Relaxed point defects in GeTaAs (P4/nmm)

Each is one defect in a periodic cell, named by the atoms that it adds and removes. Nearby atoms may have rearranged, and its site needn't be the most stable one. Unless it was free, the lattice is the bulk crystal's, which may come from another functional.

One interstitial H atom (As16Ge16HTa16), relaxed in r2SCAN with the lattice free:
49
Lattice="-7.1828 -7.1819 -0.0016 -7.1828 7.1819 0.0016 0 -7.1837 -7.934" pbc="T T T"
Ge -4.464 -9.891 -7.929
Ge -9.857 -8.094 -7.929
Ge -6.261 -8.094 -7.929
Ge -2.675 -8.102 -7.929
Ge -11.645 -6.305 -7.93
Ge -8.059 -6.308 -7.885
Ge -4.473 -6.305 -7.93
Ge -9.864 -4.505 -7.882
Ge -6.255 -4.505 -7.882
Ge -8.059 -2.697 -7.877
Ge -4.472 -2.709 -7.927
Ge -6.261 -0.92 -7.927
Ta -6.242 -9.873 -5.867
Ta -2.695 -6.324 -5.87
Ta -2.694 -2.691 -5.866
Ta -6.241 0.858 -5.869
Ta -9.86 -6.309 -5.837
Ta -6.258 -6.309 -5.837
Ta -9.861 -2.706 -5.835
Ta -6.257 -2.706 -5.835
As -0.876 -4.496 -5.247
As -8.059 -8.094 -4.828
As -4.469 -8.098 -4.815
As -11.648 -4.507 -4.827
As -8.059 -4.507 -4.82
As -4.471 -4.507 -4.827
As -8.059 -0.917 -4.826
As -4.466 -0.916 -4.813
H -8.059 2.421 -3.711
As -9.852 -6.301 -3.083
As -6.267 -6.301 -3.083
As -13.456 -2.719 -3.075
As -9.855 -2.712 -3.081
As -6.263 -2.712 -3.081
As -2.662 -2.719 -3.075
As -9.861 0.877 -3.071
As -6.257 0.877 -3.071
Ta -8.059 -8.104 -2.067
Ta -11.661 -4.506 -2.067
Ta -8.059 -4.504 -2.063
Ta -4.458 -4.506 -2.067
Ta -11.653 -0.917 -2.068
Ta -8.059 -0.903 -2.066
Ta -4.465 -0.917 -2.068
Ta -8.059 2.685 -1.934
Ge -8.059 -6.313 -0.013
Ge -6.25 -4.506 -0.013
Ge -8.059 -2.697 -0.011
Ge -2.685 2.676 -0.011
